Relaxed structures: amorphous SiO2/HfO2 with an oxide layer of 50% Be and 50% Li

Each slab has the added oxide between SiO2 below and HfO2 above. Learned potentials melted, quenched and relaxed it. DFT then relaxed only its middle, for up to 12 steps.

A slab (Be4Hf24Li4O102Si24), relaxed in r2SCAN:
158
Lattice="10.5 0 0 0 10.5 0 0 0 27" pbc="T T F"
O 4.016 4.548 5.124
O 1.372 5.433 5.243
O 9.2 5.596 5.196
O 5.059 8.904 5.205
O 6.581 5.103 5.33
O 3.246 7.139 5.303
O 7.426 7.683 5.369
O 7.062 10.428 5.442
O 5.934 2.507 5.488
O 8.515 2.015 5.591
O 2.529 9.743 5.582
Si 2.9 5.617 5.711
O 0.161 3.307 5.764
Si 5.436 4.038 5.795
Si 7.759 6.128 5.778
O 0.315 0.647 5.894
Si 0.003 4.905 5.917
Si 3.629 8.592 5.875
Si 6.535 8.962 5.871
Si 7.073 1.446 6.021
Si 9.963 1.967 6.294
Si 1.467 10.311 6.667
O 2.956 5.472 7.337
O 5.168 4.098 7.411
O 7.894 6.068 7.389
O 0.84 8.974 7.385
O 10.377 5.223 7.516
O 3.792 8.636 7.511
O 6.391 8.9 7.51
O 7.075 1.338 7.64
O 2.117 0.875 7.741
O 9.82 1.981 7.914
O 5.305 6.587 7.87
Si 4.356 5.309 8.135
O 4.625 1.343 8.219
Si 5.158 8.145 8.252
Si 9.157 5.873 8.369
Li 8.012 3.176 8.497
Si 3.154 1.398 8.835
O 9.581 7.389 8.777
Si 10.482 8.744 8.784
Si 6.058 1.693 8.918
O 9.54 10.097 9
Si 9.797 1.173 9.336
O 2.781 2.916 9.296
O 6.393 3.154 9.37
O 8.852 4.796 9.589
O 4.18 5.099 9.719
O 5.164 8.383 9.819
O 1.034 8.567 9.995
O 3.032 0.446 10.145
O 8.81 2.201 10.116
O 6.201 0.674 10.182
O 0.588 1.2 10.277
Si 3.235 3.975 10.451
Li 6.049 4.29 10.789
Si 8.877 3.69 10.878
Si 1.805 0.708 11.178
O 2.081 4.697 11.222
Si 5.562 8.053 11.365
O 4.315 3.236 11.47
O 6.641 6.893 11.549
Si 0.778 8.501 11.625
Si 6.104 0.442 11.773
O 7.562 3.752 11.792
O 10.136 3.745 11.876
O 9.697 8.585 11.85
O 6.397 9.357 11.983
O 1.548 9.915 12.108
O 2.231 1.876 12.209
Be 1.002 4.412 12.224
O 4.164 7.998 12.171
O 4.575 0.727 12.387
O 1.584 7.368 12.402
Si 3.789 2.171 12.607
Be 3.049 7.02 12.621
O 7.078 1.27 12.717
Hf 8.219 7.612 12.839
Be 7.478 2.723 12.938
O 8.98 5.905 12.906
Li 3.403 9.593 12.896
O 1.036 4.724 13.751
O 3.527 6.123 13.795
O 3.852 2.711 14.067
Hf 9.476 4.467 14.137
O 8.084 3.029 14.307
O 6.705 7.573 14.274
Li 7.201 0.886 14.613
O 9.167 8.113 14.619
Hf 5.253 6.409 14.973
O 5.68 4.549 15.083
Hf 2.201 5.536 15.22
O 6.082 1.927 15.706
O 8.412 5.31 15.669
O 1.985 9.38 15.707
O 6.474 9.968 15.748
O 10.255 3.528 15.852
Hf 4.342 2.843 16.035
O 0.678 6.454 16.016
Hf 0.174 8.504 16.033
O 9.412 10.104 15.97
Hf 7.625 8.376 16.076
O 2.384 3.704 16.194
Hf 7.163 3.645 16.328
O 3.633 6.657 16.295
O 5.972 7.318 16.714
Si 0.955 3.164 16.84
O 4.017 1.143 17.081
O 9.168 7.503 17.222
Be 4.517 7.657 17.191
O 0.933 1.596 17.268
Hf 6.202 0.555 17.351
O 7.894 1.783 17.361
O 5.369 3.725 17.423
Hf 9.558 5.545 17.413
Hf 2.558 10.263 17.388
Hf 9.483 0.604 17.621
O 4.144 9.057 17.839
O 0.669 9.489 17.922
O 7.766 9.718 17.947
O 0.668 4.251 18.003
O 8.054 4.357 17.974
O 2.564 0.223 19.62
O 6.067 0.221 19.617
O 9.563 0.222 19.622
O 2.565 5.47 19.608
O 6.067 5.471 19.607
O 9.565 5.47 19.607
O 2.565 2.942 19.807
O 6.063 2.943 19.808
O 9.563 2.943 19.809
O 2.565 8.196 19.812
O 6.064 8.195 19.811
O 9.565 8.195 19.812
Hf 0.815 4.057 20.089
Hf 4.314 4.056 20.091
Hf 7.813 4.057 20.09
Hf 0.815 9.31 20.104
Hf 4.315 9.308 20.102
Hf 7.814 9.309 20.103
Hf 2.564 1.473 21.202
Hf 6.064 1.471 21.201
Hf 9.563 1.475 21.203
Hf 2.564 6.718 21.194
Hf 6.064 6.718 21.194
Hf 9.564 6.717 21.194
O 0.815 0.176 21.579
O 4.319 0.174 21.576
O 7.812 0.176 21.578
O 0.815 2.618 21.619
O 4.313 2.616 21.622
O 7.812 2.618 21.62
O 0.814 5.422 21.564
O 4.316 5.422 21.564
O 7.817 5.423 21.564
O 0.815 7.862 21.623
O 4.313 7.862 21.624
O 7.812 7.863 21.623

A slab (Be4Hf24Li4O102Si24), relaxed in r2SCAN:
158
Lattice="10.5 0 0 0 10.5 0 0 0 28" pbc="T T F"
O 6.726 3.791 5.412
O 4.233 2.712 5.482
O 1.91 1.123 5.872
O 9.252 4.657 5.909
Si 5.255 3.833 6.097
O 4.84 5.424 6.076
O 0.233 6.815 6.226
O 0.331 9.541 6.247
Si 3.357 1.663 6.398
Si 7.985 3.82 6.44
O 4.16 0.255 6.626
O 8.543 8.26 6.701
O 8.288 2.269 6.759
Si 10.364 5.351 6.864
Si 10.164 8.204 6.86
Si 1.011 0.326 6.973
O 1.026 4.237 7.007
O 6.202 9.382 7.1
O 4.175 7.852 7.232
Si 4.406 6.244 7.442
Si 4.647 9.438 7.479
O 10.489 1.35 7.679
O 2.946 2.609 7.679
O 5.408 3.419 7.694
O 7.623 4.59 7.83
O 3.037 5.492 7.833
Si 7.622 9.087 7.754
Si 8.918 1.454 7.997
Si 2.288 4.052 8.008
O 8.337 10.475 8.091
O 1.908 10.267 8.197
O 9.9 5.67 8.396
O 10.433 8.205 8.475
Si 6.268 4.406 8.683
O 5.475 5.844 8.65
O 4.267 9.809 9.021
O 7.386 8.302 9.139
O 8.599 2.178 9.395
Si 10.288 6.881 9.402
O 1.947 3.942 9.57
Si 2.765 10.074 9.554
O 6.534 3.821 10.136
O 1.177 6.431 10.065
O 2.446 8.742 10.446
O 2.691 0.848 10.564
Si 7.69 2.726 10.647
O 9.21 7.178 10.568
Si 1.534 4.989 10.737
Si 7.911 8.147 10.669
Li 4.363 5.744 10.766
O 6.881 1.448 11.184
O 8.19 9.636 11.156
O 0.346 4.477 11.614
O 2.816 5.264 11.698
O 4.448 7.395 11.716
O 8.493 3.46 11.812
O 6.937 7.463 11.767
Si 3.091 8.341 11.893
Si 7.465 0.24 12.114
Si 2.501 0.607 12.172
Be 9.969 3.469 12.274
O 0.956 0.083 12.367
O 3.498 9.811 12.522
Si 5.713 7.314 12.834
O 8.759 0.78 12.908
Be 2.264 6.071 12.935
O 2.102 7.601 12.908
O 6.306 10.199 13.007
O 2.871 1.815 13.156
O 0.183 2.434 13.153
Si 10.32 0.889 13.265
Li 1.821 3.47 13.267
Li 8.049 4.538 13.337
O 6.102 5.828 13.476
Be 5.055 9.805 13.78
O 5.17 8.209 14.035
O 1.674 5.282 14.063
Li 0.875 8.645 14.335
O 9.644 4.574 14.376
Be 3.403 1.549 14.58
O 10.451 0.132 14.687
O 4.335 0.335 14.766
O 4.612 4.056 14.763
Si 5.965 4.913 14.846
Si 0.315 5.595 14.836
O 10.33 7.138 14.961
O 7.258 3.974 15.075
O 2.914 2.103 16.03
O 5.781 5.847 16.235
Hf 9.076 3.78 16.256
O 0.46 5.126 16.423
Hf 9.741 0.379 16.529
O 0.104 2.278 16.461
O 3.047 8.97 16.451
O 3.168 5.59 16.606
O 8.486 5.778 16.59
O 5.513 9.02 16.613
O 0.382 9.082 16.626
Hf 4.314 0.214 16.748
O 8.159 1.666 16.728
O 5.351 2.036 16.688
Hf 4.103 3.686 16.688
Hf 4.176 7.339 16.856
Hf 9.496 7.533 16.888
O 8.366 9.333 16.856
Hf 1.459 2.159 17.968
Hf 6.754 2.23 18.04
Hf 6.999 5.626 18.001
Hf 1.744 9.097 18.042
O 2.784 0.414 18.127
O 8.004 3.851 18.055
Hf 1.655 5.469 18.056
Hf 6.806 8.957 18.077
O 2.76 3.689 18.211
O 0.185 0.417 18.427
O 5.489 3.96 18.371
O 0.268 7.211 18.43
O 2.795 7.331 18.353
O 8.023 7.356 18.401
O 5.817 0.303 18.48
O 5.495 7.259 18.467
O 0.301 3.834 18.585
O 1.432 2.086 20.155
O 6.682 2.089 20.154
O 1.43 5.576 20.157
O 6.681 5.579 20.157
O 1.428 9.077 20.153
O 6.678 9.082 20.151
O 9.403 2.08 20.349
O 4.15 9.075 20.349
O 9.401 9.08 20.343
O 4.155 2.079 20.355
O 4.152 5.577 20.356
O 9.402 5.579 20.352
Hf 0.016 0.33 20.635
Hf 5.264 0.327 20.637
Hf 0.019 3.829 20.639
Hf 5.269 3.829 20.643
Hf 0.015 7.329 20.636
Hf 5.264 7.326 20.639
Hf 2.68 2.076 21.742
Hf 7.93 2.078 21.739
Hf 2.679 5.574 21.744
Hf 7.93 5.579 21.742
Hf 2.677 9.073 21.74
Hf 7.929 9.079 21.735
O 1.382 0.33 22.109
O 6.633 0.332 22.108
O 1.385 3.829 22.117
O 6.636 3.832 22.118
O 1.381 7.326 22.112
O 6.634 7.333 22.11
O 3.822 0.321 22.162
O 9.074 0.327 22.16
O 3.828 3.824 22.169
O 9.078 3.827 22.162
O 3.823 7.326 22.167
O 9.075 7.332 22.161

A slab (Be4Hf24Li4O102Si24), relaxed in r2SCAN:
158
Lattice="10.5 0 0 0 10.5 0 0 0 28" pbc="T T F"
O 2.177 1.953 5.2
O 4.917 3.121 5.462
O 10.025 1.533 5.618
O 7.594 2.522 5.714
O 1.139 9.95 5.72
O 7.888 10.375 5.847
Si 1.027 1.058 5.978
Si 3.613 2.255 5.973
O 4.228 0.771 6.147
O 7.317 7.693 6.244
Si 8.544 1.323 6.263
Si 6.32 3.353 6.299
O 6.665 4.953 6.306
O 0.892 7.412 6.458
O 9.104 5.886 6.579
O 3.289 8.769 6.598
O 0.946 4.78 6.801
Si 1.653 8.799 6.767
Si 7.343 9.203 6.847
Si 7.544 6.204 6.886
Si 0.102 6.146 7.108
Si 4.272 9.977 7.116
O 5.803 9.532 7.239
O 3.107 3.1 7.273
O 1.308 1.248 7.584
O 6.145 2.661 7.777
Si 2.081 4.221 7.808
O 8.712 1.345 7.907
O 8.376 9.32 8.127
O 3.034 5.487 8.164
O 1.35 9.315 8.309
O 3.615 0.023 8.501
O 7.179 6.339 8.465
Si 2.012 0.276 8.695
O 10.498 6.438 8.688
O 8.964 4.226 8.84
Si 8.544 0.18 9.031
Li 10.104 2.89 9.009
O 1.478 3.709 9.291
Si 5.716 3.119 9.357
Si 7.861 5.175 9.425
O 4.353 3.975 9.605
Si 3.792 5.509 9.56
O 9.864 0.134 9.896
O 7.263 0.515 9.87
O 6.767 4.136 10.049
O 4.855 6.612 10.056
O 1.767 0.717 10.23
Si 10.084 6.419 10.253
O 5.384 1.93 10.462
O 2.547 5.72 10.547
O 8.504 6.162 10.567
Si 1.605 4.419 10.839
O 0.035 7.861 10.838
Si 0.32 0.854 10.999
O 0.174 5.141 11.096
Si 6.429 0.889 11.182
O 10.424 2.341 11.297
Li 9.211 3.832 11.477
O 8.266 9.023 11.547
Si 4.658 6.922 11.66
Li 4.195 3.181 11.83
O 5.83 10.005 11.795
O 3.49 7.995 11.923
Si 9.817 8.739 11.973
O 2.3 3.831 12.152
O 6.111 7.461 12.224
O 0.115 10.216 12.244
O 7.319 1.459 12.381
Si 6.874 8.893 12.364
O 4.395 5.523 12.482
O 5.765 3.381 12.949
O 8.522 3.622 13.148
Be 2.839 5.062 13.287
Si 7.212 2.779 13.398
Be 5.479 4.797 13.358
O 9.854 8 13.372
Li 10.232 2.985 13.541
Si 2.919 7.957 13.488
O 2.228 6.509 13.664
O 2.138 9.377 13.815
Be 0.775 10.31 13.902
O 7.265 8.915 13.958
O 1.527 1.212 14.106
O 4.281 8.196 14.325
Be 2.723 0.225 14.438
O 6.111 5.541 14.48
O 3.186 4.14 14.667
Hf 5.98 7.391 14.89
O 7.097 2.326 14.981
Hf 9.05 8.483 15.116
O 0.361 3.594 15.246
O 10.422 10.001 15.214
O 3.557 0.857 15.552
Hf 2.073 2.584 15.587
O 9.804 6.875 16.04
O 7.457 7.616 16.262
Hf 3.788 5.15 16.411
Hf 0.549 5.269 16.362
O 2.051 6.565 16.452
O 4.873 6.853 16.457
Hf 6.813 2.86 16.834
O 5.266 4.002 16.94
O 5.579 9.463 16.916
O 2.124 9.393 17.006
O 8.911 9.471 17.024
O 2.143 4.047 17.06
O 1.682 1.445 17.432
Hf 0.344 10.231 17.354
Hf 3.845 10.436 17.362
O 5.628 1.433 17.599
O 8.443 1.637 17.551
Hf 7.219 10.317 17.706
Hf 8.831 7.286 17.986
O 10.302 5.583 18.198
Hf 5.612 7.509 18.175
Hf 2.166 7.598 18.161
O 7.181 5.945 18.317
O 0.228 8.366 18.324
O 3.619 5.906 18.382
O 3.87 8.584 18.546
O 7.265 8.582 18.75
O 7.103 3.258 19.055
O 0.105 3.151 19.219
O 3.619 3.173 19.241
O 0.022 0.575 19.313
O 3.655 0.683 19.325
O 7.114 0.727 19.499
Hf 1.859 2.22 19.516
Hf 8.881 2.2 19.599
Hf 5.333 2.252 19.678
O 1.854 6.642 20.02
O 5.356 6.641 20.014
O 8.868 6.638 20.018
Hf 0.126 5.105 20.218
Hf 3.626 5.108 20.217
Hf 7.131 5.106 20.216
O 1.875 4.119 20.715
O 5.376 4.122 20.713
O 8.875 4.115 20.724
O 1.859 9.213 20.696
O 5.365 9.214 20.684
O 8.859 9.209 20.699
Hf 0.105 10.311 21.244
Hf 3.606 10.314 21.233
Hf 7.107 10.313 21.245
O 1.865 1.149 21.399
O 5.363 1.149 21.401
O 8.866 1.145 21.417
Hf 1.862 7.545 21.825
Hf 5.363 7.55 21.82
Hf 8.865 7.541 21.826
O 0.116 6.29 21.963
O 3.615 6.294 21.957
O 7.116 6.296 21.954
O 0.111 8.731 22.545
O 3.618 8.736 22.537
O 7.105 8.734 22.545

A slab (Be4Hf24Li4O102Si24), relaxed in r2SCAN:
158
Lattice="10.5 0 0 0 10.5 0 0 0 27" pbc="T T F"
O 4.544 0.043 5.147
O 7.251 0.693 5.063
O 0.292 7.362 5.094
O 1.915 9.595 5.219
O 9.718 9.804 5.179
O 3.735 7.748 5.289
O 5.562 2.706 5.537
O 0.119 4.393 5.512
Si 5.759 1.071 5.701
Si 0.486 8.895 5.664
Si 3.477 9.357 5.669
Si 8.717 0.44 5.795
O 9.642 1.796 5.794
O 4.323 5.068 5.794
Si 0.344 5.976 5.991
Si 3.5 6.407 6.251
Si 5.507 4.121 6.409
Si 10.071 3.192 6.506
O 6.832 5.11 6.541
O 1.92 6.02 6.468
O 9.479 6.137 6.92
O 5.866 0.78 7.297
O 8.721 3.647 7.271
O 0.529 8.757 7.298
O 3.595 9.379 7.298
O 8.28 10.356 7.267
Si 8.234 5.179 7.408
O 0.654 3.058 7.722
O 4.152 6.838 7.678
O 6.113 8.684 7.683
O 5.189 3.599 7.917
Si 6.819 10.139 7.95
Si 4.563 8.34 8.102
O 0.574 0.648 8.294
Si 0.458 9.596 8.67
O 7.731 5.309 8.908
Si 0.252 2.067 8.975
O 9.174 1.94 9.378
O 7.083 0.141 9.495
Si 5.226 3.442 9.49
O 9.577 9.38 9.522
O 4.494 8.539 9.675
O 3.868 2.67 9.942
O 6.614 2.69 9.86
O 1.573 9.326 9.897
Si 7.74 1.545 10.023
O 9.181 6.929 9.953
O 1.245 2.257 10.238
O 5.203 4.897 10.19
Si 8.637 5.452 10.249
O 9.766 4.417 10.589
Si 9.276 8.318 10.698
Si 2.648 2.523 10.993
Si 4.356 8.2 11.249
Si 1.595 8.714 11.434
O 7.512 5.414 11.46
Si 5.887 5.532 11.496
O 2.822 7.656 11.463
O 8.094 1.598 11.642
O 0.111 8.101 11.648
O 5.419 7.061 11.681
O 8.098 8.578 11.724
Li 8.805 3.4 11.82
O 3.134 1.413 12.127
O 2.43 3.675 12.128
Li 0.538 4.314 12.053
O 4.637 9.496 12.117
Be 4.42 0.487 12.177
O 5.632 1.344 12.368
O 5.414 4.684 12.776
O 1.776 9.582 12.829
Si 7.1 1.266 12.912
Be 7.371 8.921 12.998
Be 3.187 2.739 13.131
Li 9.502 7.774 13.219
O 9.596 3.805 13.337
O 7.633 10.383 13.563
O 9.987 6.332 14.13
O 7.135 2.325 14.182
O 7.661 8.147 14.328
O 3.992 2.866 14.426
Si 9.238 4.902 14.384
O 10.205 9.139 14.401
Si 1.326 9.302 14.38
Hf 5.827 3.933 14.487
Be 8.677 9.549 14.639
O 7.615 5.16 14.804
O 1.92 7.848 14.991
O 1.91 10.371 15.476
O 5.154 5.537 15.732
O 9.954 4.693 15.864
Hf 6.982 7.063 15.889
O 5.199 8.096 15.864
O 5.222 0.419 15.95
Hf 0.271 6.738 16.007
O 8.518 10.285 16.012
O 1.997 5.581 16.148
Hf 7.132 1.313 16.2
Hf 3.508 7.009 16.212
Hf 3.673 1.934 16.297
O 1.763 2.45 16.327
O 5.694 2.964 16.409
O 8.862 7.311 16.578
Li 10.359 1.873 16.826
O 8.357 2.68 16.782
O 0.418 8.421 17.279
Hf 5.221 9.558 17.443
O 3.32 8.548 17.478
Hf 1.732 9.931 17.494
Hf 1.643 4.095 17.555
Hf 8.992 4.341 17.616
Hf 5.218 4.57 17.607
O 6.964 8.444 17.566
Hf 8.961 9.168 17.619
O 3.591 3.349 17.761
O 7.082 5.455 17.829
O 3.513 0.561 17.932
O 10.476 0.325 17.996
O 6.876 0.525 18.017
O 0.11 5.758 17.996
O 3.797 5.971 17.98
O 0.007 3.182 18.162
O 8.802 9.836 19.649
O 1.805 4.586 19.653
O 5.304 4.584 19.651
O 8.801 4.587 19.654
O 1.806 9.837 19.65
O 5.303 9.833 19.652
O 1.805 1.863 19.846
O 5.303 1.86 19.847
O 8.803 1.862 19.845
O 1.803 7.111 19.845
O 5.303 7.108 19.846
O 8.803 7.111 19.846
Hf 0.053 0.748 20.133
Hf 3.553 0.746 20.137
Hf 7.053 0.746 20.136
Hf 0.052 5.997 20.137
Hf 3.552 5.995 20.135
Hf 7.052 5.995 20.137
Hf 1.805 3.331 21.237
Hf 5.304 3.33 21.235
Hf 8.803 3.331 21.237
Hf 1.804 8.582 21.233
Hf 5.304 8.579 21.235
Hf 8.803 8.582 21.233
O 0.053 4.625 21.61
O 3.554 4.622 21.608
O 7.051 4.622 21.609
O 0.052 9.874 21.603
O 3.553 9.872 21.609
O 7.054 9.872 21.608
O 0.053 2.183 21.661
O 3.553 2.181 21.664
O 7.054 2.181 21.663
O 0.053 7.434 21.661
O 3.552 7.431 21.66
O 7.053 7.431 21.662

A slab (Be4Hf24Li4O102Si24), relaxed in r2SCAN:
158
Lattice="10.5 0 0 0 10.5 0 0 0 27" pbc="T T F"
O 6.674 5.241 5.056
O 9.338 4.465 5.196
O 5.724 2.921 5.3
O 8.583 6.984 5.285
O 5.652 0.36 5.429
O 3.814 4.537 5.511
O 0.122 8.522 5.527
O 7.84 9.416 5.523
O 0.932 2.723 5.572
Si 8.158 5.497 5.685
O 5.369 8.294 5.675
O 1.144 0.239 5.77
Si 5.435 4.437 5.754
O 3.397 1.702 5.863
O 3.029 6.829 5.892
Si 9.041 8.372 5.941
Si 5.002 1.686 6.046
Si 0.051 3.935 6.15
Si 6.322 9.556 6.089
Si 1.845 1.586 6.272
O 1.177 5.092 6.372
O 2.973 9.179 6.417
Si 1.333 9.261 6.374
Si 2.759 5.348 6.473
Si 4.019 7.942 6.507
O 5.596 4.886 7.316
O 8.157 5.403 7.313
O 9.838 3.473 7.545
O 5.412 1.902 7.591
O 8.956 8.503 7.563
O 6.14 9.698 7.707
O 1.737 1.59 7.892
O 4.577 7.365 7.944
O 0.969 8.95 7.931
O 3.217 5.222 8.056
Si 8.679 4.283 8.363
Si 4.744 5.787 8.369
O 9.903 0.354 8.625
Si 9.995 9.21 8.576
O 7.448 3.324 8.821
Si 6.281 2.198 8.977
Si 0.765 1.105 9.078
Si 6.17 9.878 9.281
O 6.979 0.781 9.475
O 9.267 4.955 9.798
O 5.498 5.91 9.769
O 1.626 0.098 10.02
O 0.207 2.3 9.995
O 6.673 8.46 9.97
O 9.616 8.645 9.99
O 4.715 10.183 9.958
O 5.258 2.674 10.185
Si 5.809 7.245 10.662
O 4.412 7.927 11.136
Si 9.941 5.253 11.303
Si 4.452 9.53 11.422
Si 0.492 2.616 11.542
O 0.754 4.221 11.511
O 10.443 6.8 11.466
Si 9.891 8.333 11.536
Si 1.671 0.003 11.642
O 7.34 2.916 11.672
Si 5.756 3.031 11.715
O 6.482 6.643 11.999
O 0.511 9.438 12.048
O 1.617 1.579 12.095
O 3.084 9.941 12.13
O 5.012 4.432 12.169
Be 8.209 1.881 12.32
O 9.732 2.269 12.534
O 8.659 8.642 12.485
O 5.627 9.893 12.481
O 9.165 4.953 12.696
Si 5.569 5.726 13.014
Be 7.374 9.351 12.99
O 7.712 0.579 13.072
O 5.315 2.138 13.054
Be 6.005 0.71 13.354
Li 3.093 4.001 13.656
O 4.377 6.491 13.722
Li 9.979 9.901 13.8
Li 4.878 8.337 14.08
Hf 9.78 3.705 14.167
O 6.58 5.116 14.151
O 1.338 3.546 14.341
O 6.765 8.661 14.303
O 1.093 10.21 14.526
Be 7.827 1.152 14.603
O 7.953 2.741 14.588
O 6.235 0.857 14.996
Li 3.132 6.748 14.991
Hf 5.989 3.011 15.104
O 3.974 3.849 15.523
O 8.71 0.319 15.615
O 9.22 5.077 15.603
Hf 7.472 6.17 15.685
O 3.655 8.425 15.685
O 3.334 1.063 15.898
O 8.721 7.878 15.86
O 10.219 2.65 16.043
Hf 7.248 9.395 16.025
Hf 2.091 9.818 16.026
Hf 1.873 2.684 16.127
O 6.391 4.764 16.629
O 6.317 7.491 16.699
O 1.029 8.291 16.881
O 5.772 2.47 17.035
O 1.087 0.88 17.136
O 1.278 4.291 17.208
Hf 9.653 1.039 17.307
Hf 4.584 4.344 17.438
Hf 9.856 4.305 17.434
Hf 4.556 8.088 17.448
O 5.82 9.867 17.372
Hf 4.556 0.951 17.475
Hf 9.795 7.937 17.522
O 3.802 6.19 17.82
O 8.899 6.128 17.939
O 8.775 9.669 17.922
O 3.358 2.712 17.975
O 8.749 2.693 18.037
O 3.351 9.715 18.016
O 4.649 0.929 19.627
O 9.9 0.938 19.631
O 4.643 4.432 19.622
O 9.894 4.446 19.628
O 4.651 7.928 19.63
O 9.902 7.952 19.639
O 2.119 0.936 19.824
O 7.37 0.936 19.827
O 2.114 4.435 19.815
O 7.366 4.442 19.822
O 2.12 7.938 19.827
O 7.372 7.94 19.834
Hf 3.23 2.686 20.104
Hf 8.479 2.691 20.108
Hf 3.234 6.185 20.105
Hf 8.484 6.19 20.118
Hf 3.235 9.686 20.11
Hf 8.488 9.691 20.122
Hf 0.646 0.939 21.216
Hf 5.896 0.934 21.215
Hf 0.646 4.439 21.212
Hf 5.892 4.435 21.21
Hf 0.652 7.94 21.222
Hf 5.897 7.933 21.218
O 1.79 2.69 21.634
O 4.595 2.686 21.581
O 7.037 2.687 21.633
O 9.846 2.698 21.582
O 1.796 6.185 21.633
O 4.599 6.178 21.584
O 7.042 6.184 21.643
O 9.853 6.195 21.592
O 1.795 9.691 21.639
O 4.6 9.682 21.588
O 7.042 9.687 21.645
O 9.852 9.698 21.603

A slab (Be4Hf24Li4O102Si24), relaxed in r2SCAN:
158
Lattice="10.5 0 0 0 10.5 0 0 0 27" pbc="T T F"
O 9.456 5.36 5.009
O 6.75 5.894 5.031
O 4.896 7.964 5.005
O 4.37 0.25 5.306
O 0.571 7.324 5.306
O 1.628 4.806 5.392
O 2.514 9.02 5.407
O 4.18 5.397 5.463
Si 5.356 6.507 5.624
Si 0.357 5.767 5.745
Si 4.083 9.208 5.729
O 6.089 2.103 5.772
O 3.513 2.834 5.75
Si 8.049 5.33 5.836
O 0.042 10.028 5.76
Si 1.043 8.726 5.966
Si 4.574 1.642 6.123
Si 3.06 4.377 6.064
O 7.927 3.803 6.344
O 8.487 1.21 6.541
Si 7.349 2.369 6.753
Si 9.803 0.37 6.963
O 8.207 6.273 7.156
O 5.62 6.753 7.207
O 4.476 9.098 7.31
O 0.142 5.611 7.365
O 1.114 8.47 7.558
O 4.504 1.344 7.728
O 0.369 1.413 7.668
O 2.906 4.525 7.687
Si 4.758 7.742 8.144
O 9.441 9.755 8.092
O 6.78 2.412 8.289
Si 9.351 6.058 8.27
O 3.315 7.041 8.311
Si 0.017 8.71 8.716
Si 3.252 5.511 8.926
Si 5.484 1.707 8.988
O 9.662 7.399 9.027
Si 0.353 1.999 9.186
O 9.427 2.76 9.2
O 8.523 5.164 9.365
O 1.548 3.015 9.523
O 4.657 5.12 9.649
O 5.4 8.064 9.606
O 6.172 0.439 9.789
Li 6.453 5.83 9.827
O 2.081 5.436 10.035
O 4.7 2.515 10.127
O 0.836 8.954 10.057
Si 9.018 3.896 10.271
O 0.401 1.007 10.475
Be 4.783 3.955 10.688
Si 1.443 4.116 10.743
O 10.357 4.387 11.028
Si 6.959 0.305 11.205
O 8.565 0.354 11.228
O 7.853 3.368 11.195
Si 5.445 8.286 11.228
Si 0.297 8.327 11.441
O 9.26 7.843 11.523
O 6.72 9.231 11.622
O 5.874 6.771 11.69
Si 10.066 0.65 11.813
Li 4.19 1.649 11.873
O 4.173 8.877 12.021
O 2.151 3.65 12.088
O 5.254 4.086 12.149
O 1.262 7.237 12.071
O 6.346 1.305 12.31
O 0.129 9.696 12.399
Hf 6.812 3.192 12.878
O 10.038 1.666 13.032
O 7.647 5.273 13.08
Si 6.423 6.305 13.145
Hf 8.677 8.542 13.29
O 3.726 0.565 13.503
Be 1.827 4.148 13.522
Si 3.789 9.429 13.582
O 6.978 7.688 13.835
O 0.409 4.779 13.978
O 2.736 5.419 14.044
Hf 1.396 6.908 14.003
O 2.467 8.617 14.089
O 9.81 7.184 14.25
O 5.417 5.872 14.315
O 8.711 10.137 14.352
O 8.271 3.213 14.46
Be 4.006 1.675 14.593
Hf 9.119 5.149 14.633
O 4.946 8.991 14.617
O 5.414 2.866 14.652
O 2.832 2.913 14.759
Hf 9.255 1.42 14.934
Hf 4.157 4.536 15.125
Hf 5.829 7.658 15.78
O 7.521 6.416 15.959
O 4.13 1.159 16.145
O 0.401 1.329 16.058
O 4.026 6.764 16.195
O 1.354 6.883 16.204
O 7.722 1.15 16.278
O 9.593 4.771 16.531
Hf 2.103 2.126 16.557
Hf 6.196 2.32 16.587
Si 2.738 7.362 16.964
O 4.518 4.114 17.05
O 5.805 9.054 17.221
O 1.593 3.786 17.345
O 7.232 3.672 17.433
O 2.81 8.913 17.372
Hf 0.658 5.463 17.663
Hf 7.819 5.487 17.689
Hf 4.314 10.339 17.715
Li 7.28 10.326 17.79
Li 1.329 9.97 18.119
O 2.544 1.011 18.199
O 5.828 1.165 18.217
O 5.92 6.161 18.218
Be 4.749 5.1 18.258
O 2.505 6.409 18.267
O 9.52 6.495 18.315
O 0.762 5.173 19.863
O 4.269 5.174 19.864
O 7.763 5.17 19.866
O 0.762 10.423 19.862
O 4.272 10.423 19.864
O 7.763 10.421 19.867
O 0.761 2.446 20.055
O 4.264 2.448 20.057
O 7.761 2.446 20.063
O 0.764 7.697 20.054
O 4.266 7.698 20.058
O 7.764 7.696 20.06
Hf 2.514 1.334 20.346
Hf 9.511 1.331 20.349
Hf 2.514 6.584 20.346
Hf 9.513 6.582 20.348
Hf 6.013 1.33 20.351
Hf 6.015 6.581 20.35
Hf 0.763 3.917 21.444
Hf 4.264 3.917 21.447
Hf 7.763 3.917 21.449
Hf 0.765 9.167 21.445
Hf 4.267 9.167 21.447
Hf 7.766 9.166 21.449
O 2.513 5.21 21.816
O 6.013 5.207 21.823
O 9.512 5.209 21.82
O 2.515 10.46 21.815
O 6.014 10.457 21.825
O 9.514 10.459 21.822
O 2.512 2.77 21.87
O 6.011 2.767 21.877
O 9.514 2.769 21.874
O 2.515 8.02 21.872
O 6.015 8.016 21.876
O 9.517 8.019 21.872
